Relaxed point defects in CdCa3Se4 (I4/mmm)

Each is one defect in a periodic cell, named by the atoms that it adds and removes. Nearby atoms may have rearranged, and its site needn't be the most stable one. Unless it was free, the lattice is the bulk crystal's, which may come from another functional.

One Se vacancy (Ca24Cd8Se31), relaxed in r2SCAN+rVV10:
63
Lattice="-11.7233 0 0 0 -11.7233 0 17.5849 17.5849 11.6638" pbc="T T T"
Se -8.905 -11.706 0
Se -2.818 -11.706 0
Se -5.861 -8.934 0
Ca -8.72 -8.8 0
Ca -3.003 -8.8 0
Cd 0 -7.096 0
Se -8.632 -5.899 0
Cd -5.861 -5.902 0
Se -3.091 -5.899 0
Se 0 -3.072 0
Ca -8.807 -2.964 0
Ca -2.916 -2.964 0
Se -5.861 -2.836 0
Cd 0 -0.413 0
Cd -5.861 -0.039 0
Se 0 0.022 2.827
Se -5.861 -5.878 2.896
Ca -2.92 -5.868 2.91
Se 0 -5.896 2.873
Ca 2.92 -5.868 2.91
Ca 0 -2.971 2.894
Ca -5.861 -2.95 2.907
Se -5.861 -0.008 2.862
Ca -2.931 -0.011 2.914
Ca 2.931 -0.011 2.914
Ca -5.861 2.925 2.932
Se -2.929 -2.938 2.979
Se 2.929 -2.938 2.979
Se -2.913 2.92 2.952
Ca 0 2.941 2.985
Se 2.914 2.92 2.952
Se 5.862 -2.952 5.816
Cd -2.929 -2.942 5.822
Cd 2.93 -2.942 5.822
Se -2.928 -0.012 5.826
Ca 0 -0.02 5.822
Se 2.929 -0.012 5.826
Ca 5.862 -0.018 5.843
Se 0 2.91 5.847
Cd 2.933 2.919 5.842
Se 5.862 2.915 5.84
Cd 8.791 2.919 5.842
Ca 0 5.844 5.82
Se 2.933 5.85 5.837
Ca 5.862 5.841 5.841
Se 8.791 5.85 5.837
Se 0 8.777 5.823
Se 2.933 2.924 8.685
Se 8.791 2.924 8.685
Ca 2.931 5.851 8.749
Ca 8.793 5.851 8.749
Se 2.948 8.782 8.711
Ca 5.862 8.802 8.678
Se 8.776 8.782 8.711
Ca 11.723 8.786 8.731
Ca 5.862 2.89 8.769
Ca 11.723 2.912 8.756
Se 5.862 5.884 8.836
Se 11.723 5.853 8.801
Ca 2.942 11.716 8.753
Se 5.862 11.689 8.79
Ca 8.782 11.716 8.753
Se 11.723 11.707 8.767
